Relaxed structures: Fm-3m SrF2(111) on R-3m CdCN2(01-12)

5 cells of SrF2(111) on 4 of CdCN2(01-12), with [1-21] along [2-1-10]; the film is strained by +3.3% and −0.1% in the plane and −1.3% along its normal. The learned potential PET-MAD placed the film on the substrate, for up to three pairs of terminations. DFT then relaxed up to 6 Å on each side of the interface, with the rest of the substrate held and the rest of the film rigid, and the same atoms of each slab alone.

The interface (28 C, 28 Cd, 60 F, 56 N and 30 Sr atoms), relaxed in r2SCAN+rVV10:
202
Lattice="-7.0657 0 0 -3.5329 -10.5452 0 0 0 51.2" pbc="T T F"
N -8.829 -8.666 6.821
N -5.296 -8.666 6.821
N -5.296 -3.394 6.821
N -1.763 -3.394 6.821
C -8.829 -9.841 7.133
C -5.296 -9.841 7.133
C -5.296 -4.569 7.133
C -1.764 -4.569 7.133
Cd -7.062 -7.275 7.22
Cd -3.53 -7.275 7.22
Cd -7.062 -2.002 7.22
Cd -3.53 -2.002 7.22
N -8.83 -5.762 7.47
N -5.297 -5.762 7.47
N -5.297 -0.49 7.47
N -1.764 -0.49 7.47
N -7.067 -7.413 9.572
N -3.534 -7.413 9.572
N -7.067 -2.14 9.572
N -3.534 -2.14 9.572
Cd -8.833 -5.924 9.909
Cd -5.3 -5.924 9.909
Cd -5.3 -0.651 9.909
Cd -1.767 -0.651 9.909
C -7.066 -8.567 9.98
C -3.533 -8.567 9.98
C -7.066 -3.294 9.98
C -3.533 -3.294 9.98
N -7.065 -9.723 10.387
N -3.532 -9.723 10.387
N -7.065 -4.451 10.387
N -3.532 -4.451 10.387
N -8.832 -6.237 12.27
N -5.299 -6.237 12.27
N -5.299 -0.964 12.27
N -1.766 -0.964 12.27
Cd -7.066 -10.007 12.745
Cd -3.533 -10.007 12.745
C -8.832 -7.371 12.745
C -5.299 -7.371 12.745
Cd -7.066 -4.734 12.745
Cd -3.533 -4.734 12.745
C -5.299 -2.098 12.745
C -1.766 -2.098 12.745
N -8.832 -8.505 13.221
N -5.299 -8.505 13.221
N -5.299 -3.232 13.221
N -1.766 -3.232 13.221
N -7.066 -10.325 15.091
N -3.533 -10.325 15.091
N -7.066 -5.053 15.091
N -3.533 -5.053 15.091
Cd -8.832 -8.823 15.567
Cd -5.299 -8.823 15.567
C -7.066 -6.187 15.567
C -3.533 -6.187 15.567
Cd -5.299 -3.551 15.567
Cd -1.766 -3.551 15.567
C -7.066 -0.914 15.567
C -3.533 -0.914 15.567
N -7.066 -7.321 16.043
N -3.533 -7.321 16.043
N -7.066 -2.049 16.043
N -3.533 -2.049 16.043
N -8.832 -9.142 17.912
N -5.299 -9.142 17.912
N -5.299 -3.869 17.912
N -1.766 -3.869 17.912
C -8.832 -10.276 18.388
C -5.299 -10.276 18.388
Cd -7.066 -7.64 18.388
Cd -3.533 -7.64 18.388
C -5.299 -5.003 18.388
C -1.766 -5.003 18.388
Cd -7.066 -2.367 18.388
Cd -3.533 -2.367 18.388
N -8.832 -6.138 18.864
N -5.299 -6.138 18.864
N -5.299 -0.865 18.864
N -1.766 -0.865 18.864
N -3.525 -7.958 20.748
N -7.067 -7.933 20.737
N -3.519 -2.645 20.725
N -7.081 -2.67 20.754
C -3.515 -3.798 21.141
C -7.056 -9.074 21.191
C -3.537 -9.102 21.195
Cd -8.829 -6.471 21.227
Cd -5.295 -6.447 21.183
C -7.078 -3.82 21.185
Cd -5.295 -1.165 21.204
Cd -1.772 -1.17 21.232
N -7.051 -10.21 21.65
N -3.545 -10.244 21.641
N -7.072 -4.968 21.616
N -3.516 -4.949 21.562
N -5.236 -6.646 23.548
N -5.236 -1.425 23.536
N -8.881 -6.724 23.666
N -1.837 -1.423 23.691
C -5.21 -7.823 23.941
Cd -3.541 -5.117 23.868
Cd -7.059 -10.37 24.004
Cd -7.044 -5.227 23.96
C -5.265 -2.58 23.964
C -1.784 -2.622 24
Cd -0.012 -0.013 23.995
C -8.901 -7.898 24.053
N -1.733 -3.798 24.314
N -8.899 -9.058 24.438
N -5.215 -8.961 24.365
N -5.301 -3.719 24.412
F -6.932 -1.137 26.109
F -6.898 -5.693 26.211
F -6.901 -10.06 26.333
F -3.318 -7.607 26.553
F -3.306 -3.532 26.679
Sr -9.227 -9.736 27.136
Sr -5.654 -7.796 27.073
Sr -5.649 -3.501 27.1
Sr -2.132 -5.598 27.186
Sr -2.135 -1.461 27.154
F -4.541 -9.865 27.939
F -7.972 -7.722 27.933
F -4.617 -5.626 27.926
F -7.943 -3.49 27.936
F -4.613 -1.375 27.928
F -9.194 -9.806 29.604
F -5.646 -7.747 29.578
F -2.121 -5.611 29.596
F -5.648 -3.506 29.61
F -2.131 -1.416 29.588
Sr -4.491 -9.831 30.404
Sr -8.008 -7.73 30.407
Sr -4.501 -5.621 30.387
Sr -8.01 -3.505 30.414
Sr -4.5 -1.401 30.392
F -6.854 -9.835 31.203
F -3.321 -7.726 31.203
F -6.854 -5.617 31.203
F -3.321 -3.508 31.203
F -6.854 -1.399 31.203
F -4.478 -9.834 32.88
F -8.011 -7.725 32.88
F -4.478 -5.616 32.88
F -8.011 -3.507 32.88
F -4.478 -1.398 32.88
Sr -6.843 -9.835 33.686
Sr -3.31 -7.726 33.686
Sr -6.843 -5.617 33.686
Sr -3.31 -3.507 33.686
Sr -6.843 -1.399 33.686
F -9.209 -9.835 34.492
F -5.676 -7.726 34.492
F -2.144 -5.617 34.492
F -5.676 -3.508 34.492
F -2.144 -1.399 34.492
F -6.833 -9.834 36.169
F -3.3 -7.725 36.169
F -6.833 -5.616 36.169
F -3.3 -3.507 36.169
F -6.833 -1.398 36.169
Sr -9.198 -9.835 36.976
Sr -5.666 -7.726 36.976
Sr -2.133 -5.617 36.976
Sr -5.666 -3.507 36.976
Sr -2.133 -1.399 36.976
F -4.499 -9.835 37.781
F -8.032 -7.726 37.781
F -4.499 -5.617 37.781
F -8.032 -3.508 37.781
F -4.499 -1.399 37.781
F -9.188 -9.834 39.459
F -5.655 -7.725 39.459
F -2.122 -5.616 39.459
F -5.655 -3.507 39.459
F -2.122 -1.398 39.459
Sr -4.491 -9.834 40.267
Sr -8.024 -7.725 40.267
Sr -4.491 -5.616 40.267
Sr -8.024 -3.507 40.267
Sr -4.491 -1.398 40.267
F -6.853 -9.834 41.08
F -3.32 -7.725 41.08
F -6.853 -5.616 41.08
F -3.32 -3.507 41.08
F -6.853 -1.398 41.08
F -4.459 -9.834 42.728
F -7.992 -7.725 42.728
F -4.459 -5.616 42.728
F -7.992 -3.507 42.728
F -4.459 -1.398 42.728
Sr -6.826 -9.835 43.538
Sr -3.293 -7.726 43.538
Sr -6.826 -5.617 43.538
Sr -3.293 -3.508 43.538
Sr -6.826 -1.399 43.538
F -9.18 -9.831 44.318
F -5.647 -7.722 44.318
F -2.114 -5.613 44.318
F -5.647 -3.504 44.318
F -2.114 -1.395 44.318

The strained slab of Fm-3m SrF2(111) alone (60 F and 30 Sr atoms), relaxed in r2SCAN+rVV10:
90
Lattice="-7.0657 0 0 -3.5329 -10.5452 0 0 0 32" pbc="T T F"
F -6.854 -9.842 7.011
F -3.321 -7.731 7.012
F -6.855 -5.622 7.013
F -3.322 -3.515 7.012
F -6.853 -1.406 7.01
Sr -9.21 -9.842 7.793
Sr -5.678 -7.732 7.795
Sr -2.145 -5.624 7.793
Sr -5.678 -3.514 7.793
Sr -2.143 -1.407 7.794
F -4.509 -9.841 8.604
F -8.043 -7.733 8.604
F -4.509 -5.623 8.604
F -8.044 -3.509 8.602
F -4.51 -1.405 8.606
F -2.119 -5.62 10.249
F -5.652 -3.513 10.25
F -9.185 -9.838 10.251
F -5.652 -7.731 10.251
F -2.12 -1.402 10.252
Sr -4.486 -9.838 11.067
Sr -8.018 -7.729 11.067
Sr -4.485 -5.62 11.067
Sr -8.017 -3.51 11.067
Sr -4.484 -1.401 11.067
F -6.85 -9.838 11.875
F -3.318 -7.729 11.875
F -6.85 -5.62 11.875
F -3.318 -3.511 11.875
F -6.851 -1.402 11.875
F -4.474 -9.837 13.553
F -8.007 -7.728 13.553
F -4.474 -5.619 13.553
F -8.007 -3.51 13.553
F -4.474 -1.401 13.553
Sr -6.84 -9.838 14.359
Sr -3.307 -7.729 14.359
Sr -6.84 -5.62 14.359
Sr -3.307 -3.51 14.359
Sr -6.84 -1.401 14.359
F -9.206 -9.838 15.165
F -5.673 -7.729 15.165
F -2.14 -5.62 15.165
F -5.673 -3.511 15.165
F -2.14 -1.402 15.165
F -6.829 -9.837 16.842
F -3.296 -7.728 16.842
F -6.829 -5.619 16.842
F -3.296 -3.51 16.842
F -6.829 -1.401 16.842
Sr -9.195 -9.838 17.648
Sr -5.662 -7.729 17.648
Sr -2.129 -5.62 17.648
Sr -5.662 -3.51 17.648
Sr -2.129 -1.401 17.648
F -4.495 -9.838 18.454
F -8.028 -7.729 18.454
F -4.495 -5.62 18.454
F -8.028 -3.511 18.454
F -4.495 -1.402 18.454
F -9.184 -9.837 20.131
F -5.652 -7.728 20.131
F -2.119 -5.619 20.131
F -5.652 -3.51 20.131
F -2.119 -1.401 20.131
Sr -4.487 -9.837 20.94
Sr -8.02 -7.728 20.94
Sr -4.487 -5.619 20.94
Sr -8.02 -3.51 20.94
Sr -4.487 -1.401 20.94
F -6.849 -9.837 21.753
F -3.316 -7.728 21.753
F -6.849 -5.619 21.753
F -3.316 -3.51 21.753
F -6.849 -1.401 21.753
F -4.456 -9.837 23.401
F -7.989 -7.728 23.401
F -4.456 -5.619 23.401
F -7.989 -3.51 23.401
F -4.456 -1.401 23.401
Sr -6.823 -9.838 24.21
Sr -3.29 -7.729 24.21
Sr -6.823 -5.62 24.21
Sr -3.29 -3.511 24.21
Sr -6.823 -1.402 24.21
F -9.176 -9.834 24.99
F -5.644 -7.725 24.99
F -2.111 -5.616 24.99
F -5.644 -3.507 24.99
F -2.111 -1.398 24.99
